Relaxed structures: amorphous Co39Fe26B25Cr10

A learned potential made each cell by melting and quenching, and DFT then relaxed it at 0 K.

A cell of the glass, with its volume free (25 B, 39 Co, 10 Cr and 26 Fe atoms), relaxed in r2SCAN:
100
Lattice="9.9732 0 0 0 9.9732 0 0 0 9.9732" pbc="T T T"
Fe 7.217 3.204 0.077
Co 6.419 7.668 0.116
Co 8.408 0.808 0.157
Co 3.049 0.966 0.182
Co 4.7 3.169 0.151
Fe 0.631 9.682 0.191
Co 5.708 1.119 0.714
Co 3.868 7.063 0.916
B 2.614 8.951 0.934
Co 7.797 5.445 0.982
Fe 9.394 3.503 1.122
B 0.067 1.486 1.241
Co 1.736 2.7 1.159
Co 1.281 7.301 1.179
B 0.921 5.198 1.269
Cr 8.857 7.881 1.301
Fe 2.976 4.816 1.462
Fe 5.426 4.853 1.73
Fe 6.913 9.382 1.832
B 5.965 2.771 1.93
B 5.519 7.792 1.892
Cr 4.217 9.506 2.138
Co 7.714 1.819 2.181
Fe 3.861 2.345 2.223
Fe 1.783 0.465 2.397
B 2.618 8.116 2.461
Fe 9.323 9.955 2.478
Co 6.949 6.699 2.636
Co 9.545 5.979 2.705
Fe 7.72 4.115 2.901
Co 1.119 4.154 3.059
Co 5.655 1.05 3.317
Fe 9.971 2.138 3.275
Fe 1.992 6.375 3.354
Cr 4.528 6.716 3.445
Co 0.738 8.369 3.57
B 7.572 0.359 3.705
B 3.418 0.9 3.66
Co 3.633 4.448 3.744
B 6.069 5.203 3.799
Co 5.85 8.689 3.898
Cr 8.254 8.334 4.021
Fe 5.614 3.18 4.084
B 9.44 4.378 4.287
Cr 3.374 8.892 4.3
Fe 2.369 2.532 4.356
Co 7.871 2.269 4.637
Co 1.528 0.317 5.018
Co 6.877 6.644 4.97
B 3.308 5.958 5.087
Co 9.45 6.439 5.066
Co 9.188 0.369 5.252
Co 1.458 5.009 5.266
Co 4.249 1.102 5.442
Co 7.596 4.499 5.415
B 9.971 8.428 5.509
Co 0.242 2.819 5.551
Co 6.79 0.378 5.673
Cr 1.979 7.579 5.723
B 5.031 9.306 5.701
Cr 5.2 5.111 5.754
B 6.465 8.307 5.791
B 9.533 4.646 6.042
Fe 4.517 7.369 6.022
Co 3.815 3.213 6.112
Co 6.112 2.598 6.389
B 1.987 3.571 6.451
Co 8.303 8.132 6.548
B 9.869 1.455 6.916
Fe 1.983 1.631 6.965
Fe 3.289 9.315 7.036
Co 2.975 5.382 7.071
B 6.772 4.377 7.326
Cr 0.557 6.814 7.332
Co 8.421 2.948 7.384
Fe 6.491 6.632 7.433
Fe 0.617 9.438 7.375
Cr 8.482 5.503 7.6
Fe 8.309 0.399 7.737
Fe 0.661 4.25 7.724
Cr 5.937 9.017 7.725
Co 4.918 4.014 7.965
Fe 4.2 1.448 8.062
Fe 4.223 6.951 8.392
Co 6.481 1.595 8.466
B 2.061 0.341 8.56
Fe 2.711 3.466 8.769
Co 8.591 8.281 8.867
Fe 0.441 1.937 9.02
Co 2.402 8.347 9.048
B 9.125 3.921 9.092
Co 6.142 5.267 9.328
B 7.768 6.528 9.272
B 0.526 7.74 9.274
Co 2.137 5.823 9.352
B 6.922 9.585 9.588
B 4.124 5.163 9.696
Co 9.71 5.891 9.652
Fe 4.653 9.194 9.708
B 0.895 4.125 9.757

A cell of the glass, with its volume free (25 B, 39 Co, 10 Cr and 26 Fe atoms), relaxed in r2SCAN:
100
Lattice="9.991 0 0 0 9.991 0 0 0 9.991" pbc="T T T"
Cr 7.386 2.431 -0.001
Fe 3.448 3.823 0.161
Co 8.505 9.969 0.249
Fe 6.055 4.92 0.448
B 0.549 6.296 0.386
Co 1.937 8.081 0.469
Co 6.116 0.278 0.683
B 1.868 2.242 0.886
Cr 4.218 8.845 0.926
Fe 9.734 1.876 0.973
Fe 5.352 2.553 1.002
Cr 0.724 4.295 1.011
Fe 3.967 6.269 1.095
Co 7.749 7.586 1.102
Co 8.38 3.991 1.458
B 9.313 5.983 1.659
B 4.456 0.842 1.822
Co 0.039 9.138 1.824
Cr 2.248 0.302 2.02
B 6.469 3.76 2.239
Co 7.466 1.838 2.291
Fe 3.396 2.531 2.259
Fe 1.354 6.667 2.316
Co 2.679 4.699 2.498
Co 5.608 7.266 2.474
Fe 7.629 9.424 2.454
Cr 7.397 5.752 2.678
Co 1.201 2.722 2.916
B 9.19 2.94 2.89
Co 3.071 8.122 2.936
Co 5.343 9.57 3.146
B 3.843 6.337 3.154
Co 9.216 7.396 3.241
Co 9.531 0.98 3.303
Co 5.379 2.106 3.468
Fe 9.989 4.975 3.495
Fe 5.04 4.698 3.565
Co 1.078 9.055 3.978
B 8.993 9.204 4.036
Fe 7.429 3.575 4.107
B 6.225 6.406 4.35
B 0.874 6.931 4.438
Co 7.079 0.773 4.509
Co 3.337 2.968 4.55
B 1.476 3.864 4.557
Fe 7.13 8.313 4.597
Cr 3.407 0 4.662
Cr 2.599 5.72 4.72
Co 4.623 7.518 4.729
Fe 1.506 1.437 4.876
Co 9.633 2.972 4.964
Co 8.093 6.151 4.995
B 5.438 3.212 5.23
B 5.474 9.387 5.454
Co 9.7 8.009 5.649
Fe 9.134 0.584 5.688
Co 2.343 7.94 5.74
Co 0.313 5.389 5.825
B 8.298 4.389 5.939
Co 5.062 1.405 5.989
Fe 6.223 5.001 5.98
B 1.106 9.488 6.034
Co 7.322 2.47 6.283
Co 3.972 4.422 6.263
B 3.931 6.652 6.434
Co 1.718 3.524 6.499
B 4.195 8.495 6.482
B 8.029 8.169 6.6
Co 6.972 9.896 6.83
Cr 6.011 7.387 6.86
B 5.489 3.282 7.12
Co 2.229 5.987 7.209
Fe 3.274 0.272 7.295
Cr 1.004 1.256 7.282
Cr 9.467 3.473 7.311
Fe 8.48 6.165 7.287
Co 9.305 9.38 7.757
Co 3.643 2.669 7.923
Co 1.474 8.54 7.924
Fe 8.567 1.576 8.214
Fe 7.216 4.067 8.171
B 2.571 4.336 8.197
Fe 5.783 1.573 8.294
Fe 4.694 5.347 8.333
Co 3.634 7.554 8.432
Fe 0.427 5.16 8.463
B 6.77 6.052 8.514
Co 5.152 9.32 8.516
Co 7.535 8.068 8.62
B 7.094 0.072 8.848
Fe 1.265 2.844 8.993
B 5.308 3.426 9.06
B 2.943 9.367 9.206
B 9.223 3.578 9.501
Fe 1.048 0.369 9.594
Co 2.329 5.843 9.615
Fe 9.746 7.959 9.555
Co 8.513 5.753 9.744
Fe 5.723 7.296 9.822
Co 3.491 1.201 9.883

A cell of the glass, with its volume free (25 B, 39 Co, 10 Cr and 26 Fe atoms), relaxed in r2SCAN:
100
Lattice="9.9838 0 0 0 9.9838 0 0 0 9.9838" pbc="T T T"
Co 3.877 7.202 0.004
Co 2.366 5.258 0.207
Fe 4.829 0.929 0.308
Co 1.226 3.172 0.381
Fe 9.734 5.369 0.542
Fe 0.406 9.291 0.49
Cr 7.57 9.422 0.678
Fe 7.602 4.33 0.818
Co 4.752 5.075 0.895
B 6.228 7.864 1.145
B 3.025 1.469 1.197
Co 1.797 7.23 1.31
Co 3.072 9.332 1.333
Co 7.02 1.889 1.457
Co 9.257 2.895 1.907
B 5.767 3.64 1.926
Co 9.33 7.554 1.938
Co 1.179 1.466 1.998
Fe 7.013 6.193 2.031
Cr 3.364 3.28 2.212
B 3.09 5.567 2.235
Fe 4.578 7.298 2.218
Co 8.877 0.364 2.4
Co 1.04 4.701 2.359
B 8.917 4.952 2.399
Cr 5.533 9.743 2.379
Co 1.067 9.202 2.664
Co 3.304 0.841 3.241
Co 7.344 3.993 3.243
B 2.855 8.221 3.154
Fe 7.257 8.273 3.178
Co 4.835 4.923 3.31
B 8.013 1.985 3.38
Fe 5.761 2.177 3.46
Co 1.152 6.914 3.61
B 1.766 2.689 3.655
B 3.415 6.553 3.818
Fe 8.832 6.289 3.97
Fe 9.603 3.79 4.184
Co 2.387 4.777 4.205
Co 9.355 8.817 4.232
Fe 0.038 1.295 4.253
Co 6.379 6.359 4.314
B 5.061 0.595 4.486
Co 7.175 0.324 4.577
Cr 4.589 8.367 4.576
B 2.113 1.299 4.834
Cr 3.675 2.748 4.845
Fe 1.73 9.145 4.856
Fe 5.919 3.974 5.168
Fe 7.841 2.5 5.398
B 0.116 7.314 5.385
Fe 1.341 3.031 5.701
Fe 2.381 6.969 5.65
Co 3.623 0.316 5.754
Fe 4.423 5.752 5.753
Co 7.825 7.815 5.755
Cr 7.876 5.074 5.881
Co 0.488 5.415 5.864
B 5.812 7.319 5.974
Co 9.099 0.15 6.28
B 9.733 2.016 6.26
Cr 5.508 1.748 6.366
B 4.41 3.716 6.561
B 7.351 0.847 6.72
B 9.514 3.74 6.69
Co 2.59 4.622 6.7
Fe 1.451 0.676 6.756
B 2.604 8.776 6.802
Fe 6.101 9.206 6.772
Co 0.535 8.383 7.018
Co 3.121 2.332 7.377
Co 9.056 6.627 7.447
Fe 4.275 7.723 7.403
Fe 6.172 3.872 7.534
Co 8.362 2.29 7.699
Co 6.534 6.51 7.655
Co 4.151 0.208 7.978
Fe 2.135 6.551 8.022
Fe 0.717 2.441 8.126
Co 0.549 4.806 8.324
B 4.842 2.12 8.403
Cr 4.31 5.18 8.436
Cr 8.31 9.008 8.365
B 0.383 0.105 8.457
Cr 8.168 4.661 8.453
B 2.314 3.91 8.566
Fe 6.611 1.045 8.729
Co 2.151 8.756 8.813
Fe 5.826 8.435 9.156
B 6.332 5.38 9.41
Co 0.19 7.268 9.354
Co 2.063 0.993 9.475
B 7.735 2.617 9.587
B 3.937 9.148 9.585
B 9.319 3.369 9.681
Co 3.554 2.997 9.771
Fe 5.812 3.27 9.796
Co 7.759 6.873 9.79
Co 9.275 1.254 9.853

A cell of the glass, with its volume free (25 B, 39 Co, 10 Cr and 26 Fe atoms), relaxed in r2SCAN:
100
Lattice="9.9861 0 0 0 9.9861 0 0 0 9.9861" pbc="T T T"
Co 5.381 3.526 0.046
Cr 7.572 6.775 0.066
Fe 8.995 0.496 0.183
Fe 2.239 1.678 0.193
B 8.696 4.968 0.221
Fe 4.942 7.838 0.187
Co 6.943 9.137 0.233
Fe 8.181 2.905 0.279
Fe 0.653 3.863 0.253
Fe 3.095 4.065 0.317
Co 0.061 6.481 0.452
Cr 1.079 9.279 0.46
Fe 2.561 7 0.707
Fe 4.692 5.669 1.141
Fe 6.365 1.527 1.205
Co 6.92 4.858 1.384
Co 8.746 8.326 1.497
Co 3.214 9.058 1.709
Co 4.003 1.503 1.772
Co 9.983 1.851 1.822
Co 1.638 5.431 2.005
Co 5.518 9.395 2.041
Co 9.371 4.377 2.11
B 9.848 9.847 2.169
Fe 2.001 3.179 2.322
Fe 6.595 7.31 2.339
B 4.501 7.494 2.262
Co 0.945 7.966 2.432
Fe 5.14 3.418 2.603
Co 7.867 0.386 2.73
Cr 7.7 2.875 2.774
Fe 1.917 0.643 2.867
B 5.006 5.855 3.048
Cr 9.052 6.427 3.128
Co 2.982 6.779 3.33
B 3.453 2.252 3.544
B 0.105 3.112 3.525
B 8.195 8.581 3.493
B 2.191 8.673 3.821
Fe 5.15 0.904 3.897
Cr 6.909 5.099 3.927
B 6.412 9.079 3.855
Co 3.505 4.457 3.988
Co 4.183 8.776 4.032
Cr 0.99 4.921 4.246
Co 9.967 9.628 4.173
B 8.924 4.208 4.302
Co 1.72 2.416 4.587
Co 8.883 1.954 4.663
Co 6.395 2.697 4.741
Co 0.992 7.323 4.737
Co 7.191 7.386 4.696
Fe 4.862 6.443 4.941
B 9.052 7.982 4.94
B 2.617 5.91 5.202
B 5.566 4.381 5.441
Co 2.003 9.899 5.408
Cr 7.753 9.882 5.395
Fe 4.05 2.624 5.474
Fe 9.04 5.927 5.735
B 2.26 4.118 5.823
B 5.801 1.125 5.896
Cr 5.608 8.687 5.983
Co 7.875 3.911 6.144
B 7.422 1.862 6.191
Fe 0.202 3.459 6.222
Co 3.046 7.706 6.157
Co 3.938 0.462 6.484
B 7.997 7.874 6.502
Fe 9.958 0.938 6.553
Co 3.991 4.979 6.607
Fe 6.639 5.931 6.625
Cr 0.202 8.441 6.659
Co 2.073 1.994 6.858
Fe 1.324 5.938 6.884
B 4.8 6.934 7.072
Cr 5.795 3.15 7.267
Co 6.073 0.489 7.751
Fe 8.204 2.196 7.974
Co 8.9 6.824 8.033
Co 4.215 8.627 8.041
Co 8.245 9.403 7.986
Co 2.153 -0.001 8.111
Fe 2.076 3.947 8.057
Co 6.506 7.84 8.126
Fe 9.592 4.569 8.241
Co 3.909 2.115 8.443
B 4.123 4.147 8.462
Co 3.251 6.315 8.513
B 0.185 9.692 8.513
Co 1.297 7.678 8.633
Co 7.349 4.51 8.669
Co 0.397 1.995 8.751
Fe 5.439 5.728 8.791
B 6.06 2.011 9.071
B 1.442 5.617 9.205
B 7.298 0.895 9.299
B 9.32 8.281 9.447
B 2.953 8.754 9.587
Fe 4.541 0.284 9.758
